Relaxed structures: C2/c Y2MoO6(010) on P21/m ZrSe3(001)

1 cell of Y2MoO6(010) on 4 of ZrSe3(001), with [001] along [100]; the film is strained by +1.7% and −3.0% in the plane and +0.7% along its normal. The learned potential PET-MAD placed the film on the substrate, for up to three pairs of terminations. DFT then relaxed up to 6 Å on each side of the interface, with the rest of the substrate held and the rest of the film rigid, and the same atoms of each slab alone.

The interface (16 Mo, 96 O, 72 Se, 32 Y and 24 Zr atoms), relaxed in r2SCAN+rVV10:
240
Lattice="0 5.4177 0 -15.044 0 0 0 0 64" pbc="T T F"
Se -14.111 2.155 7.428
Se -10.35 2.155 7.428
Se -6.589 2.155 7.428
Se -2.828 2.155 7.428
Se -14.102 5.232 7.403
Se -10.341 5.232 7.403
Se -6.58 5.232 7.403
Se -2.819 5.232 7.403
Zr -12.226 0.978 9.048
Zr -8.465 0.978 9.048
Zr -4.704 0.978 9.048
Zr -0.943 0.978 9.048
Se -12.223 3.69 10.035
Se -8.462 3.69 10.035
Se -4.701 3.69 10.035
Se -0.94 3.69 10.035
Se -14.105 0.977 11.03
Se -10.344 0.977 11.03
Se -6.583 0.977 11.03
Se -2.822 0.977 11.03
Zr -14.104 3.688 12.017
Zr -10.343 3.688 12.017
Zr -6.582 3.688 12.017
Zr -2.821 3.688 12.017
Se -12.223 2.49 13.621
Se -8.462 2.49 13.621
Se -4.701 2.49 13.621
Se -0.94 2.49 13.621
Se -12.223 4.844 13.678
Se -8.462 4.844 13.678
Se -4.701 4.844 13.678
Se -0.94 4.844 13.678
Se -14.104 1.056 16.858
Se -10.343 1.056 16.858
Se -6.582 1.056 16.858
Se -2.821 1.056 16.858
Se -14.104 3.41 16.915
Se -10.343 3.41 16.915
Se -6.582 3.41 16.915
Se -2.821 3.41 16.915
Zr -12.223 2.211 18.519
Zr -8.462 2.211 18.519
Zr -4.701 2.211 18.519
Zr -0.94 2.211 18.519
Se -12.223 4.924 19.492
Se -8.462 4.924 19.492
Se -4.701 4.924 19.492
Se -0.94 4.924 19.492
Se -14.104 2.209 20.508
Se -10.343 2.209 20.508
Se -6.582 2.209 20.508
Se -2.821 2.209 20.508
Zr -14.104 4.922 21.48
Zr -10.343 4.922 21.48
Zr -6.582 4.922 21.48
Zr -2.821 4.922 21.48
Se -12.223 0.66 23.142
Se -8.462 0.66 23.142
Se -4.701 0.66 23.142
Se -0.94 0.66 23.142
Se -12.223 3.724 23.085
Se -8.462 3.724 23.085
Se -4.701 3.724 23.085
Se -0.94 3.724 23.085
Se -14.104 2.29 26.322
Se -10.343 2.29 26.322
Se -6.582 2.29 26.322
Se -2.821 2.29 26.322
Se -14.104 4.644 26.379
Se -10.343 4.644 26.379
Se -6.582 4.644 26.379
Se -2.821 4.644 26.379
Zr -12.223 3.445 27.983
Zr -8.462 3.445 27.983
Zr -4.701 3.445 27.983
Zr -0.94 3.445 27.983
Se -12.221 0.73 28.931
Se -8.452 0.75 28.949
Se -4.699 0.744 28.969
Se -0.948 0.744 28.955
Se -14.101 3.431 29.961
Se -10.342 3.445 29.96
Se -6.582 3.441 29.973
Se -2.819 3.433 29.974
Zr -14.085 0.718 30.927
Zr -10.353 0.746 30.925
Zr -6.592 0.745 30.949
Zr -2.808 0.731 30.955
Se -8.459 4.901 32.431
Se -4.698 4.892 32.438
Se -0.921 4.879 32.443
Se -12.25 1.919 32.51
Se -12.188 4.99 32.56
Se -8.504 1.828 32.712
Se -4.703 1.812 32.731
Se -0.907 1.797 32.721
O -10.818 3.169 35.129
O -3.189 0.215 35.166
O -13.541 0.468 35.169
O -6.049 3.474 35.159
O -8.063 0.038 35.433
O -1.191 3.636 35.415
Y -14.713 1.819 36.117
Y -9.613 1.861 36.106
Y -12.157 4.537 36.07
Mo -6.984 4.385 36.33
Mo -2.266 4.698 36.329
Y -4.628 1.83 36.368
O -1.019 0.359 37.137
O -8.236 3.296 37.119
O -6.024 0.269 37.166
O -3.236 3.397 37.15
O -10.993 0.576 37.262
O -13.314 3.082 37.272
O -3.474 0.579 37.756
O -5.785 3.084 37.752
O -10.655 3.371 37.931
O -13.644 0.283 37.953
O -8.641 0.579 38.086
O -0.626 3.078 38.083
Mo -14.515 4.319 38.736
Mo -9.785 4.75 38.73
Y -12.149 1.827 38.793
Y -2.068 1.577 39.101
Y -7.182 2.068 39.094
Y -4.628 4.536 39.087
O -8.62 3.909 39.79
O -0.636 5.153 39.8
O -10.963 0.004 39.886
O -13.34 3.644 39.892
O -6.017 0.55 40.1
O -3.239 3.099 40.096
O -3.246 0.381 40.562
O -6.009 3.267 40.559
O -13.354 0.988 40.688
O -10.945 2.668 40.683
O -8.613 1.195 40.875
O -0.645 2.448 40.876
Y -4.625 1.826 41.519
Y -2.07 4.317 41.591
Y -7.183 4.745 41.593
Y -12.152 4.535 41.818
Mo -14.475 1.633 41.916
Mo -9.828 2.014 41.911
O -0.619 0.436 42.622
O -8.636 3.203 42.623
O -10.608 0.627 42.758
O -13.695 3.024 42.76
O -5.737 0.414 42.938
O -3.521 3.241 42.939
O -13.26 0.41 43.247
O -11.04 3.24 43.245
O -3.083 0.627 43.423
O -6.178 3.032 43.423
O -8.143 0.439 43.561
O -1.114 3.203 43.559
Mo -6.953 1.635 44.264
Mo -2.306 2.015 44.271
Y -4.63 4.535 44.366
Y -9.592 4.317 44.59
Y -14.707 4.748 44.591
Y -12.149 1.826 44.662
O -1.091 1.193 45.307
O -8.167 2.449 45.308
O -5.836 0.99 45.495
O -3.42 2.667 45.501
O -10.765 0.392 45.643
O -13.535 3.255 45.643
O -13.534 0.546 46.066
O -10.765 3.101 46.066
O -5.832 3.696 46.214
O -3.423 5.377 46.209
O -1.091 3.904 46.401
O -8.168 5.157 46.403
Y -12.147 4.535 47.045
Y -9.592 1.609 47.117
Y -14.705 2.037 47.12
Y -4.63 1.826 47.344
Mo -6.953 4.342 47.443
Mo -2.306 4.723 47.437
O -1.114 0.494 48.149
O -8.141 3.145 48.148
O -6.173 0.315 48.286
O -3.086 3.336 48.285
O -11.043 0.533 48.465
O -13.259 3.122 48.465
O -3.518 0.531 48.771
O -5.738 3.119 48.773
O -10.605 3.336 48.949
O -13.699 0.323 48.95
O -8.636 0.494 49.086
O -0.621 3.148 49.087
Mo -14.475 4.344 49.79
Mo -9.828 4.724 49.798
Y -12.152 1.826 49.892
Y -2.07 1.608 50.117
Y -7.185 2.039 50.118
Y -4.627 4.535 50.188
O -8.613 3.902 50.834
O -0.645 5.158 50.835
O -13.358 3.699 51.022
O -10.942 5.376 51.028
O -6.013 0.546 51.17
O -3.243 3.101 51.17
O -3.238 0.398 51.611
O -6.018 3.25 51.612
O -13.344 0.957 51.826
O -10.959 2.699 51.823
O -8.611 1.201 51.938
O -0.646 2.444 51.936
Y -4.626 1.826 52.635
Y -2.08 4.296 52.626
Y -7.172 4.769 52.63
Y -12.152 4.537 52.905
Mo -14.518 1.616 52.995
Mo -9.785 2.037 52.99
O -0.611 0.361 53.642
O -8.643 3.283 53.64
O -10.623 0.632 53.783
O -13.674 3.023 53.778
O -5.763 0.351 53.957
O -3.483 3.297 53.958
O -13.292 0.39 54.442
O -11.01 3.267 54.44
O -3.196 0.684 54.581
O -6.051 2.965 54.582
O -8.221 0.613 54.668
O -1.021 3.023 54.662
Y -4.623 4.532 55.311
Mo -7.009 1.711 55.477
Mo -2.241 1.938 55.477
Y -14.653 4.505 55.582
Y -9.653 4.568 55.582
Y -12.151 1.827 55.682
O -1.19 0.852 56.394
O -8.063 2.796 56.392
O -10.841 0.436 56.606
O -6.029 0.775 56.593
O -3.212 2.885 56.591
O -13.467 3.218 56.603

The strained slab of C2/c Y2MoO6(010) alone (16 Mo, 96 O and 32 Y atoms), relaxed in r2SCAN+rVV10:
144
Lattice="0 5.4177 0 -15.044 0 0 0 0 34.56" pbc="T T F"
O -3.229 0.184 6.572
O -13.484 0.485 6.555
O -10.808 3.152 6.555
O -6.013 3.45 6.571
O -8.029 0.056 6.777
O -1.216 3.574 6.775
Y -14.666 1.782 7.548
Y -9.628 1.852 7.547
Y -12.146 4.527 7.46
Mo -6.982 4.388 7.694
Mo -2.263 4.659 7.693
Y -4.624 1.815 7.828
O -1.023 0.318 8.5
O -8.221 3.307 8.497
O -6.03 0.243 8.576
O -3.218 3.389 8.573
O -10.998 0.549 8.697
O -13.297 3.089 8.695
O -3.472 0.573 9.185
O -5.775 3.058 9.186
O -13.663 0.294 9.362
O -10.63 3.342 9.361
O -8.643 0.579 9.499
O -0.608 3.052 9.499
Mo -14.511 4.306 10.143
Mo -9.785 4.746 10.147
Y -12.148 1.818 10.22
Y -2.069 1.567 10.518
Y -7.18 2.064 10.518
Y -4.625 4.526 10.506
O -8.609 3.909 11.201
O -0.642 5.14 11.2
O -13.339 3.645 11.311
O -10.958 5.41 11.313
O -6.015 0.543 11.522
O -3.235 3.089 11.52
O -3.242 0.373 11.99
O -6.007 3.259 11.989
O -13.352 0.98 12.111
O -10.943 2.66 12.106
O -8.611 1.187 12.298
O -0.643 2.44 12.299
Y -4.623 1.818 12.942
Y -2.068 4.31 13.014
Y -7.181 4.737 13.017
Y -12.15 4.527 13.241
Mo -14.473 1.625 13.34
Mo -9.826 2.007 13.334
O -0.617 0.428 14.045
O -8.634 3.195 14.046
O -10.606 0.619 14.181
O -13.693 3.016 14.183
O -5.736 0.406 14.361
O -3.519 3.233 14.362
O -13.258 0.402 14.67
O -11.038 3.232 14.668
O -3.081 0.619 14.846
O -6.176 3.024 14.847
O -8.141 0.431 14.984
O -1.112 3.195 14.982
Mo -6.951 1.627 15.687
Mo -2.304 2.007 15.694
Y -4.628 4.527 15.789
Y -9.59 4.309 16.013
Y -14.705 4.74 16.014
Y -12.147 1.818 16.085
O -1.089 1.185 16.73
O -8.165 2.441 16.731
O -5.834 0.982 16.918
O -3.418 2.659 16.924
O -10.763 0.384 17.066
O -13.533 3.247 17.066
O -13.532 0.539 17.489
O -10.763 3.093 17.49
O -5.83 3.688 17.637
O -3.421 5.369 17.633
O -1.089 3.896 17.825
O -8.165 5.149 17.826
Y -9.59 1.601 18.541
Y -14.703 2.029 18.543
Y -12.145 4.527 18.468
Y -4.628 1.818 18.767
Mo -6.951 4.334 18.866
Mo -2.304 4.715 18.86
O -1.112 0.486 19.572
O -8.139 3.137 19.571
O -6.171 0.307 19.709
O -3.084 3.328 19.708
O -11.041 0.525 19.889
O -13.258 3.115 19.888
O -3.516 0.523 20.194
O -5.736 3.111 20.197
O -13.697 0.315 20.373
O -10.603 3.328 20.372
O -8.634 0.486 20.509
O -0.619 3.14 20.511
Mo -14.473 4.336 21.213
Mo -9.826 4.716 21.221
Y -12.15 1.818 21.315
Y -2.068 1.6 21.54
Y -7.183 2.031 21.541
Y -4.625 4.527 21.611
O -8.611 3.894 22.257
O -0.643 5.15 22.258
O -13.356 3.691 22.445
O -10.94 5.368 22.451
O -6.011 0.539 22.593
O -3.241 3.093 22.593
O -3.236 0.39 23.034
O -6.016 3.242 23.035
O -13.342 0.949 23.249
O -10.957 2.691 23.246
O -8.609 1.193 23.361
O -0.644 2.437 23.359
Y -2.079 4.288 24.049
Y -4.624 1.818 24.058
Y -7.17 4.761 24.053
Y -12.15 4.529 24.328
Mo -14.516 1.608 24.419
Mo -9.783 2.029 24.414
O -0.609 0.353 25.065
O -8.641 3.275 25.063
O -10.621 0.624 25.206
O -13.672 3.015 25.201
O -5.761 0.343 25.38
O -3.481 3.289 25.381
O -13.29 0.383 25.865
O -11.008 3.259 25.863
O -3.194 0.676 26.005
O -6.049 2.957 26.005
O -8.219 0.605 26.091
O -1.019 3.015 26.085
Y -4.621 4.525 26.734
Mo -7.007 1.704 26.901
Mo -2.239 1.93 26.9
Y -14.651 4.497 27.005
Y -9.651 4.56 27.005
Y -12.149 1.819 27.105
O -1.188 0.844 27.817
O -8.061 2.788 27.815
O -10.839 0.428 28.029
O -6.027 0.767 28.016
O -3.21 2.877 28.014
O -13.465 3.21 28.026

The interface (16 Mo, 96 O, 72 Se, 32 Y and 24 Zr atoms), relaxed in r2SCAN+rVV10:
240
Lattice="0 5.4177 0 -15.044 0 0 0 0 64" pbc="T T F"
Se -14.102 5.232 7.341
Se -10.341 5.232 7.341
Se -6.58 5.232 7.341
Se -2.819 5.232 7.341
Se -14.111 2.155 7.365
Se -10.35 2.155 7.365
Se -6.589 2.155 7.365
Se -2.828 2.155 7.365
Zr -12.226 0.978 8.986
Zr -8.465 0.978 8.986
Zr -4.704 0.978 8.986
Zr -0.943 0.978 8.986
Se -12.223 3.69 9.973
Se -8.462 3.69 9.973
Se -4.701 3.69 9.973
Se -0.94 3.69 9.973
Se -14.105 0.977 10.968
Se -10.344 0.977 10.968
Se -6.583 0.977 10.968
Se -2.822 0.977 10.968
Zr -14.104 3.688 11.954
Zr -10.343 3.688 11.954
Zr -6.582 3.688 11.954
Zr -2.821 3.688 11.954
Se -12.223 2.49 13.559
Se -8.462 2.49 13.559
Se -4.701 2.49 13.559
Se -0.94 2.49 13.559
Se -12.223 4.844 13.616
Se -8.462 4.844 13.616
Se -4.701 4.844 13.616
Se -0.94 4.844 13.616
Se -14.104 1.056 16.796
Se -10.343 1.056 16.796
Se -6.582 1.056 16.796
Se -2.821 1.056 16.796
Se -14.104 3.41 16.853
Se -10.343 3.41 16.853
Se -6.582 3.41 16.853
Se -2.821 3.41 16.853
Zr -12.223 2.211 18.457
Zr -8.462 2.211 18.457
Zr -4.701 2.211 18.457
Zr -0.94 2.211 18.457
Se -12.223 4.924 19.43
Se -8.462 4.924 19.43
Se -4.701 4.924 19.43
Se -0.94 4.924 19.43
Se -14.104 2.209 20.446
Se -10.343 2.209 20.446
Se -6.582 2.209 20.446
Se -2.821 2.209 20.446
Zr -14.104 4.922 21.419
Zr -10.343 4.922 21.419
Zr -6.582 4.922 21.419
Zr -2.821 4.922 21.419
Se -12.223 3.724 23.023
Se -8.462 3.724 23.023
Se -4.701 3.724 23.023
Se -0.94 3.724 23.023
Se -12.223 0.66 23.08
Se -8.462 0.66 23.08
Se -4.701 0.66 23.08
Se -0.94 0.66 23.08
Se -14.104 2.29 26.26
Se -10.343 2.29 26.26
Se -6.582 2.29 26.26
Se -2.821 2.29 26.26
Se -14.104 4.644 26.317
Se -10.343 4.644 26.317
Se -6.582 4.644 26.317
Se -2.821 4.644 26.317
Zr -12.223 3.445 27.921
Zr -8.462 3.445 27.921
Zr -4.701 3.445 27.921
Zr -0.94 3.445 27.921
Se -8.472 0.74 28.892
Se -0.939 0.719 28.886
Se -12.227 0.752 28.905
Se -4.7 0.754 28.881
Se -14.107 3.432 29.907
Se -10.344 3.435 29.911
Se -6.581 3.445 29.9
Se -2.821 3.454 29.901
Zr -14.125 0.712 30.887
Zr -10.342 0.734 30.888
Zr -6.569 0.748 30.865
Zr -2.813 0.756 30.877
Se -0.927 2.021 32.346
Se -12.222 4.858 32.358
Se -8.45 4.928 32.395
Se -4.71 4.901 32.357
Se -4.682 1.827 32.636
Se -8.454 1.86 32.581
Se -12.274 1.772 32.707
Se -0.991 5.107 32.682
O -14.164 3.807 34.947
O -9.59 0.399 35.111
O -2.141 2.607 35.052
O -6.999 3.466 35.142
O -11.294 3.62 35.206
O -4.943 5.348 35.346
Y -13.066 2.343 35.806
Y -0.91 3.985 36.021
Y -3.493 1.563 36.136
Mo -10.553 4.859 36.233
Y -8.37 1.923 36.336
Mo -6.038 4.347 36.321
O -11.959 0.426 36.8
O -4.708 3.257 37.024
O -6.957 0.31 37.089
O -2.098 0.177 37.17
O -9.643 3.538 37.168
O -14.717 2.64 37.361
O -9.534 0.618 37.727
O -7.122 3.112 37.727
O -14.509 5.295 37.802
O -12.315 3.042 37.88
O -2.374 3.019 37.874
O -4.423 0.38 38.061
Mo -3.291 4.456 38.597
Y -0.933 1.489 38.741
Mo -13.656 4.026 38.679
Y -11.08 1.402 39.036
Y -5.902 1.853 39.048
Y -8.492 4.368 39.062
O -4.474 3.673 39.694
O -12.482 4.946 39.689
O -2.149 5.114 39.799
O -14.805 3.374 39.886
O -9.878 2.891 40.039
O -7.083 0.356 40.055
O -9.885 0.174 40.492
O -7.119 3.057 40.501
O -14.8 0.749 40.618
O -2.165 2.429 40.623
O -4.501 0.969 40.811
O -12.468 2.222 40.81
Y -8.48 1.591 41.454
Y -11.038 4.089 41.528
Y -5.925 4.517 41.526
Mo -13.684 1.402 41.846
Y -0.963 4.3 41.753
Mo -3.286 1.784 41.852
O -12.491 0.214 42.558
O -4.474 2.981 42.557
O -2.506 0.393 42.695
O -14.463 2.79 42.693
O -7.376 0.176 42.874
O -9.593 3.003 42.873
O -14.895 0.177 43.18
O -2.072 3.007 43.182
O -10.033 0.385 43.359
O -6.938 2.79 43.358
O -4.969 0.214 43.494
O -11.998 2.978 43.496
Mo -6.161 1.402 44.206
Mo -10.809 1.782 44.199
Y -8.485 4.299 44.301
Y -3.518 4.086 44.526
Y -13.447 4.518 44.525
Y -0.96 1.591 44.597
O -12.022 0.968 45.243
O -4.946 2.224 45.242
O -7.275 0.75 45.436
O -9.691 2.427 45.43
O -2.346 0.162 45.578
O -14.62 3.025 45.578
O -14.621 0.316 46.002
O -2.345 2.87 46.001
O -7.278 3.458 46.145
O -9.687 5.138 46.149
O -12.023 3.678 46.338
O -4.946 4.931 46.336
Y -0.958 4.3 46.98
Y -3.516 1.38 47.055
Y -13.447 1.808 47.053
Y -8.485 1.591 47.279
Mo -6.162 4.111 47.372
Mo -10.808 4.493 47.378
O -11.996 0.272 48.083
O -4.969 2.923 48.084
O -6.941 0.081 48.22
O -10.028 3.102 48.221
O -2.071 0.294 48.4
O -14.898 2.884 48.4
O -9.594 0.298 48.709
O -7.373 2.886 48.706
O -14.461 0.081 48.884
O -2.511 3.094 48.885
O -4.476 0.269 49.023
O -12.491 2.923 49.021
Mo -13.683 4.111 49.733
Mo -3.286 4.49 49.725
Y -0.963 1.591 49.827
Y -11.04 1.378 50.053
Y -5.925 1.809 50.052
Y -8.482 4.3 50.123
O -4.5 3.677 50.77
O -12.468 4.933 50.769
O -14.797 3.459 50.963
O -2.169 5.136 50.957
O -7.098 0.316 51.105
O -9.868 2.87 51.105
O -7.086 3.04 51.525
O -9.872 0.174 51.551
O -14.798 0.68 51.676
O -2.151 2.394 51.782
O -4.475 0.95 51.914
O -12.463 2.238 51.881
Y -8.479 1.644 52.541
Y -5.901 4.532 52.533
Y -11.069 4.103 52.55
Y -0.936 4.194 52.828
Mo -13.652 1.328 52.886
Mo -3.284 1.735 52.995
O -4.411 3.08 53.533
O -2.389 0.277 53.711
O -12.301 0.35 53.692
O -14.469 2.625 53.748
O -7.089 0.39 53.872
O -9.536 3.321 53.886
O -14.719 5.382 54.201
O -2.082 2.85 54.406
O -9.63 0.841 54.48
O -6.929 2.998 54.496
O -4.673 0.589 54.646
O -11.929 3.16 54.886
Y -8.334 4.619 55.231
Mo -6.019 1.649 55.332
Mo -10.521 2.161 55.437
Y -3.487 4.235 55.434
Y -0.937 1.223 55.592
Y -13.07 5.093 55.735
O -4.98 2.692 56.329
O -11.309 0.928 56.441
O -6.995 0.738 56.472
O -9.525 3.109 56.543
O -2.097 5.197 56.542
O -14.21 1.056 56.667

The strained slab of C2/c Y2MoO6(010) alone (16 Mo, 96 O and 32 Y atoms), relaxed in r2SCAN+rVV10:
144
Lattice="0 5.4177 0 -15.044 0 0 0 0 35.84" pbc="T T F"
O -14.194 3.808 7.093
O -9.532 0.4 7.194
O -2.122 2.526 7.196
O -7.01 3.445 7.264
O -11.315 3.644 7.285
O -4.988 5.389 7.41
Y -13.079 2.382 7.966
Y -0.938 3.944 8.142
Y -3.501 1.54 8.277
Mo -10.533 4.87 8.295
Mo -6.035 4.356 8.404
Y -8.355 1.915 8.479
O -11.932 0.455 8.858
O -4.699 3.287 9.104
O -6.954 0.288 9.223
O -2.105 0.144 9.313
O -9.644 3.551 9.251
O -14.726 2.648 9.515
O -9.538 0.619 9.842
O -7.115 3.096 9.859
O -14.494 5.307 9.949
O -2.396 2.993 10.016
O -12.318 3.051 10.021
O -4.426 0.38 10.194
Mo -3.296 4.449 10.726
Mo -13.664 4.028 10.827
Y -0.943 1.48 10.879
Y -11.08 1.391 11.158
Y -5.911 1.843 11.186
Y -8.494 4.362 11.175
O -4.49 3.664 11.813
O -12.481 4.944 11.832
O -2.16 5.103 11.938
O -14.814 3.373 12.034
O -7.093 0.346 12.19
O -9.885 2.885 12.161
O -9.89 0.166 12.62
O -7.128 3.048 12.638
O -14.807 0.74 12.751
O -2.172 2.421 12.755
O -4.507 0.961 12.944
O -12.474 2.214 12.943
Y -8.487 1.582 13.587
Y -11.044 4.081 13.661
Y -5.931 4.509 13.659
Y -0.97 4.291 13.885
Mo -13.69 1.394 13.978
Mo -3.292 1.775 13.984
O -12.498 0.205 14.69
O -4.48 2.972 14.69
O -2.513 0.384 14.827
O -14.47 2.782 14.826
O -7.382 0.167 15.007
O -9.599 2.995 15.006
O -14.902 0.168 15.312
O -2.078 2.998 15.315
O -10.039 0.377 15.491
O -6.945 2.782 15.49
O -4.975 0.206 15.627
O -12.005 2.969 15.629
Mo -6.168 1.393 16.339
Mo -10.815 1.773 16.331
Y -8.492 4.291 16.433
Y -0.966 1.582 16.73
Y -3.525 4.078 16.659
Y -13.454 4.509 16.658
O -12.028 0.959 17.376
O -4.952 2.215 17.375
O -7.282 0.741 17.569
O -9.697 2.419 17.563
O -2.352 0.153 17.711
O -14.626 3.016 17.711
O -14.627 0.307 18.134
O -2.351 2.862 18.134
O -7.285 3.449 18.277
O -9.694 5.13 18.282
O -12.029 3.669 18.47
O -4.952 4.923 18.469
Y -0.965 4.291 19.113
Y -3.522 1.372 19.188
Y -13.453 1.8 19.185
Y -8.492 1.583 19.412
Mo -6.168 4.103 19.505
Mo -10.815 4.484 19.511
O -12.002 0.263 20.216
O -4.976 2.914 20.217
O -6.948 0.073 20.353
O -10.034 3.093 20.354
O -2.077 0.286 20.532
O -14.904 2.876 20.533
O -9.6 0.289 20.841
O -7.38 2.877 20.839
O -14.467 0.073 21.017
O -2.517 3.086 21.018
O -4.483 0.26 21.155
O -12.497 2.915 21.153
Mo -13.69 4.102 21.866
Mo -3.293 4.482 21.858
Y -0.97 1.582 21.96
Y -11.047 1.369 22.186
Y -5.932 1.801 22.185
Y -8.488 4.291 22.256
O -4.506 3.668 22.903
O -12.474 4.924 22.901
O -14.804 3.45 23.096
O -2.175 5.127 23.089
O -7.104 0.307 23.238
O -9.874 2.862 23.237
O -9.879 0.166 23.683
O -7.093 3.032 23.658
O -14.805 0.672 23.809
O -2.157 2.385 23.915
O -4.482 0.942 24.047
O -12.47 2.229 24.014
Y -8.486 1.636 24.674
Y -11.076 4.095 24.683
Y -5.907 4.524 24.666
Mo -13.658 1.32 25.018
Y -0.942 4.185 24.96
Mo -3.29 1.727 25.127
O -4.417 3.071 25.666
O -12.308 0.342 25.825
O -2.396 0.269 25.844
O -14.476 2.616 25.88
O -7.095 0.381 26.005
O -9.543 3.312 26.018
O -14.726 5.374 26.334
O -2.089 2.841 26.539
O -9.637 0.833 26.613
O -6.936 2.989 26.629
O -4.68 0.581 26.779
O -11.935 3.151 27.019
Y -8.341 4.61 27.363
Mo -6.025 1.64 27.464
Mo -10.527 2.152 27.57
Y -3.493 4.226 27.567
Y -0.943 1.214 27.725
Y -13.076 5.085 27.868
O -4.986 2.683 28.462
O -7.001 0.729 28.604
O -11.316 0.92 28.574
O -9.532 3.101 28.675
O -2.104 5.188 28.675
O -14.216 1.048 28.8
